Relaxed point defects in NbS3ClSe2W2 (R3m)

Each is one defect in a periodic cell, named by the atoms that it adds and removes. Nearby atoms may have rearranged, and its site needn't be the most stable one. Unless it was free, the lattice is the bulk crystal's, which may come from another functional.

Cl in place of one Se atom (Cl10Nb9S27Se17W18, charge +1), relaxed in r2SCAN+rVV10:
81
Lattice="-4.8678 -8.4313 0 4.8678 -8.4313 0 1.6226 -4.684 19.0879" pbc="T T T"
Nb 0 -11.255 0.027
Nb -1.623 -8.444 0.027
Nb 1.622 -8.444 0.027
Nb -3.246 -5.635 0.027
Nb -0.001 -5.634 0.028
Nb 3.245 -5.635 0.027
Nb -1.622 -2.823 0.028
Nb 1.622 -2.823 0.028
Nb 0 -0.013 0.023
S -0.001 -13.124 1.611
S -1.625 -10.313 1.612
S 1.622 -10.313 1.612
S -3.249 -7.505 1.612
S -0.001 -7.505 1.612
S 3.247 -7.505 1.612
S -1.625 -4.693 1.612
S 1.622 -4.693 1.612
S -0.001 -1.879 1.612
Se -1.633 -14.071 4.667
Se 1.601 -14.07 4.668
Se -0.016 -11.254 4.685
Se -3.262 -11.249 4.668
Se 3.23 -11.248 4.669
Se -1.645 -8.446 4.662
Se 1.613 -8.446 4.662
Se -0.016 -5.633 4.657
Cl -0.015 -16.879 4.789
W 1.614 -15.931 6.375
W -0.018 -13.137 6.372
W 3.226 -13.123 6.354
W -1.653 -10.301 6.371
W 1.618 -10.3 6.371
W 4.851 -10.322 6.374
W -0.017 -7.502 6.354
W 3.22 -7.499 6.375
W 1.606 -4.692 6.354
S -0.016 -16.876 7.886
S -1.649 -14.074 7.892
S 1.616 -14.073 7.891
S -3.274 -11.262 7.89
S -0.017 -11.25 7.884
S 3.241 -11.26 7.89
S -1.638 -8.426 7.892
S 1.606 -8.426 7.893
S -0.016 -5.634 7.877
Se 1.618 -15.921 11.088
Se -0.005 -13.111 11.087
Se 3.241 -13.111 11.088
Se -1.627 -10.3 11.087
Se 1.618 -10.3 11.087
Se 4.863 -10.3 11.088
Se -0.005 -7.49 11.088
Se 3.241 -7.49 11.088
Se 1.618 -4.68 11.088
W -0.003 -16.865 12.781
W -1.625 -14.054 12.78
W 1.62 -14.054 12.78
W -3.248 -11.244 12.78
W -0.003 -11.244 12.779
W 3.242 -11.244 12.78
W -1.625 -8.434 12.78
W 1.62 -8.434 12.78
W -0.003 -5.623 12.781
S 1.618 -15.921 14.301
S -0.005 -13.111 14.301
S 3.241 -13.111 14.301
S -1.627 -10.301 14.301
S 1.618 -10.301 14.301
S 4.863 -10.301 14.301
S -0.004 -7.49 14.301
S 3.241 -7.49 14.301
S 1.618 -4.68 14.301
Cl 1.62 -17.801 17.409
Cl -0.003 -14.991 17.41
Cl 3.243 -14.991 17.41
Cl -1.624 -12.18 17.408
Cl 1.62 -12.18 17.41
Cl 4.864 -12.181 17.408
Cl -0.003 -9.37 17.41
Cl 3.242 -9.369 17.41
Cl 1.62 -6.561 17.409

Cl in place of one Se atom (Cl10Nb9S27Se17W18, charge -1), loosely relaxed in r2SCAN+rVV10:
81
Lattice="-4.8678 -8.4313 0 4.8678 -8.4313 0 1.6226 -4.684 19.0879" pbc="T T T"
Nb -1.612 -14.064 0.018
Nb 1.617 -14.063 0.022
Nb -0.007 -11.259 0.02
Nb -1.621 -8.449 0.019
Nb 1.627 -8.45 0.018
Nb 0.004 -5.638 0.022
Nb -1.606 -2.821 0.02
Nb 1.621 -2.816 0.015
Nb 0.004 -0.019 0.012
S 0.001 -13.127 1.607
S -1.626 -10.316 1.603
S 1.627 -10.322 1.601
S -3.247 -7.508 1.602
S 0.004 -7.508 1.601
S 3.251 -7.506 1.601
S -1.621 -4.696 1.602
S 1.628 -4.694 1.601
S 0.005 -1.879 1.606
Cl 0.072 -16.923 4.72
Se -1.611 -14.07 4.706
Se 1.608 -14.045 4.705
Se -3.23 -11.25 4.688
Se 0.007 -11.235 4.736
Se 3.256 -11.24 4.703
Se -1.626 -8.435 4.694
Se 1.655 -8.412 4.713
Se 0.005 -5.633 4.708
W 1.607 -15.925 6.397
W -0.019 -13.122 6.414
W 3.246 -13.106 6.391
W -1.651 -10.292 6.408
W 1.651 -10.27 6.412
W 4.896 -10.323 6.401
W -0.002 -7.499 6.409
W 1.628 -4.677 6.399
W 3.239 -7.47 6.461
S -0.001 -16.874 7.919
S 1.627 -14.058 7.921
S -3.253 -11.247 7.942
S 0.003 -11.226 7.917
S 3.268 -11.243 7.921
S -1.64 -8.409 7.927
S 1.613 -8.406 7.946
S -0.004 -5.622 7.916
S -1.639 -14.047 7.952
Se 1.619 -15.919 11.074
Se -0.001 -13.107 11.074
Se 3.242 -13.108 11.08
Se -1.63 -10.294 11.072
Se 1.622 -10.301 11.08
Se 4.868 -10.293 11.07
Se 0 -7.488 11.077
Se 3.241 -7.485 11.073
Se 1.622 -4.679 11.073
W -0.002 -16.862 12.771
W 1.616 -14.051 12.773
W -1.618 -14.05 12.771
W -3.25 -11.235 12.771
W -0.01 -11.243 12.773
W 3.257 -11.238 12.773
W -1.623 -8.43 12.771
W 1.625 -8.43 12.771
W 0.002 -5.623 12.772
S 1.621 -15.92 14.293
S -0.003 -13.107 14.295
S 3.244 -13.109 14.291
S -1.628 -10.296 14.295
S 1.622 -10.302 14.29
S 4.869 -10.294 14.299
S 0 -7.489 14.292
S 3.243 -7.486 14.294
S 1.623 -4.676 14.291
Cl 1.617 -17.796 17.378
Cl -0.01 -14.984 17.375
Cl 3.243 -14.993 17.392
Cl -1.624 -12.179 17.386
Cl 1.622 -12.181 17.395
Cl 4.863 -12.179 17.385
Cl -0.004 -9.367 17.392
Cl 3.243 -9.366 17.384
Cl 1.623 -6.553 17.369

Cl in place of one S atom (Cl10Nb9S26Se18W18, charge +1), relaxed in r2SCAN+rVV10:
81
Lattice="-4.8678 -8.4313 0 4.8678 -8.4313 0 1.6226 -4.684 19.0879" pbc="T T T"
S -0.017 -13.123 1.572
S -1.636 -10.321 1.572
S 1.607 -10.316 1.575
Cl -3.259 -7.509 1.631
S -0.012 -7.506 1.575
S 3.226 -7.507 1.575
S -1.636 -4.692 1.571
S 1.608 -4.698 1.565
S -0.018 -1.89 1.571
Se 0.003 -16.86 4.739
Se -1.62 -14.049 4.734
Se 1.626 -14.049 4.739
Se -3.242 -11.239 4.735
Se 0.003 -11.239 4.735
Se 3.249 -11.239 4.735
Se -1.619 -8.429 4.739
Se 1.626 -8.428 4.735
Se 0.003 -5.618 4.734
W 1.625 -15.916 6.429
W 0.001 -13.105 6.426
W 3.248 -13.105 6.426
W -1.621 -10.296 6.426
W 1.624 -10.295 6.425
W 4.87 -10.296 6.426
W 0.002 -7.484 6.426
W 3.246 -7.484 6.426
W 1.624 -4.674 6.425
S 0.002 -16.859 7.947
S -1.62 -14.048 7.947
S 1.626 -14.047 7.947
S -3.242 -11.239 7.947
S 0.003 -11.238 7.946
S 3.249 -11.238 7.946
S -1.618 -8.428 7.948
S 1.626 -8.427 7.946
S 0.004 -5.616 7.947
Se 1.62 -15.918 11.104
Se -0.003 -13.108 11.104
Se 3.243 -13.108 11.104
Se -1.625 -10.297 11.104
Se 1.62 -10.297 11.104
Se 4.865 -10.297 11.103
Se -0.003 -7.487 11.104
Se 3.243 -7.487 11.104
Se 1.62 -4.677 11.104
W -0.001 -16.862 12.797
W -1.624 -14.051 12.797
W 1.621 -14.051 12.797
W -3.246 -11.241 12.797
W -0.001 -11.241 12.797
W 3.244 -11.241 12.797
W -1.624 -8.431 12.797
W 1.622 -8.431 12.797
W -0.001 -5.62 12.798
S 1.619 -15.918 14.316
S -0.004 -13.107 14.316
S 3.242 -13.107 14.316
S -1.626 -10.298 14.316
S 1.619 -10.297 14.316
S 4.865 -10.298 14.316
S -0.003 -7.487 14.316
S 3.242 -7.487 14.316
S 1.621 -4.676 14.317
Cl 1.611 -17.803 17.373
Cl -0.016 -14.99 17.372
Cl 3.227 -14.991 17.375
Cl -1.64 -12.183 17.41
Cl 1.604 -12.189 17.373
Cl 4.852 -12.19 17.373
Cl -0.022 -9.372 17.372
Cl 3.228 -9.376 17.372
Cl 1.603 -6.558 17.372
Nb 3.23 -18.722 19.073
Nb 1.606 -15.94 19.078
Nb 4.854 -15.94 19.078
Nb 0.01 -13.144 19.074
Nb 3.23 -13.128 19.079
Nb 6.45 -13.144 19.074
Nb 1.605 -10.321 19.072
Nb 4.856 -10.322 19.072
Nb 3.23 -7.508 19.071

Cl in place of one S atom (Cl10Nb9S26Se18W18, charge -1, atomic moments summing to 1.6 μB), loosely relaxed in r2SCAN+rVV10:
81
Lattice="-4.8678 -8.4313 0 4.8678 -8.4313 0 1.6226 -4.684 19.0879" pbc="T T T"
Nb 0.002 -11.258 0.015
Nb -1.622 -8.443 0.014
Nb 1.623 -8.445 0.015
Nb -3.245 -5.635 0.015
Nb 0.003 -5.638 0.013
Nb 3.25 -5.634 0.015
Nb -1.618 -2.82 0.016
Nb 1.622 -2.822 0.015
Nb 0.005 -0.018 0.011
S 0.002 -13.128 1.6
S -1.621 -10.315 1.597
S 1.625 -10.317 1.598
S -3.245 -7.506 1.599
S 0.002 -7.507 1.599
S 3.249 -7.506 1.597
S -1.619 -4.695 1.597
S 1.624 -4.695 1.597
S 0.003 -1.885 1.601
Se 1.626 -14.056 4.698
Se -1.62 -14.05 4.696
Se -3.253 -11.253 4.689
Se 0.004 -11.236 4.724
Se 3.262 -11.248 4.694
Se -1.604 -8.427 4.683
Se 1.611 -8.427 4.686
Se 0.002 -5.622 4.708
Se 0 -16.854 4.763
W 1.704 -15.913 6.393
W 0 -13.125 6.403
W 3.239 -13.109 6.406
W 4.882 -10.355 6.395
W -1.653 -10.285 6.401
W 1.655 -10.283 6.401
W 0.002 -7.506 6.404
W 3.169 -7.463 6.395
W 1.634 -4.676 6.407
S 1.629 -14.056 7.922
S -1.623 -14.045 7.93
S -3.243 -11.253 7.938
S 0.003 -11.234 7.903
S 3.256 -11.249 7.929
S -1.6 -8.438 7.949
S 1.606 -8.437 7.945
S 0.003 -5.624 7.92
Cl -0.001 -16.856 8.018
Se 1.62 -15.915 11.081
Se -0.004 -13.109 11.073
Se 3.241 -13.108 11.077
Se -1.628 -10.298 11.076
Se 1.621 -10.297 11.078
Se 4.865 -10.298 11.079
Se -0.004 -7.488 11.075
Se 3.243 -7.487 11.081
Se 1.621 -4.675 11.077
W -0.001 -16.865 12.778
W -1.618 -14.048 12.775
W 1.614 -14.045 12.776
W -3.251 -11.236 12.775
W -0.003 -11.246 12.773
W 3.248 -11.238 12.775
W -1.62 -8.428 12.774
W 1.616 -8.427 12.774
W -0.002 -5.624 12.774
S 1.623 -15.916 14.297
S -0.003 -13.108 14.3
S 3.242 -13.108 14.294
S -1.626 -10.297 14.295
S 1.62 -10.297 14.294
S 4.866 -10.3 14.302
S -0.003 -7.489 14.298
S 3.241 -7.486 14.296
S 1.622 -4.676 14.295
Cl 1.62 -17.803 17.383
Cl -0.003 -14.987 17.38
Cl 3.241 -14.987 17.383
Cl -1.626 -12.177 17.38
Cl 1.619 -12.183 17.382
Cl 4.866 -12.177 17.384
Cl -0.003 -9.366 17.385
Cl 3.242 -9.368 17.384
Cl 1.62 -6.56 17.378
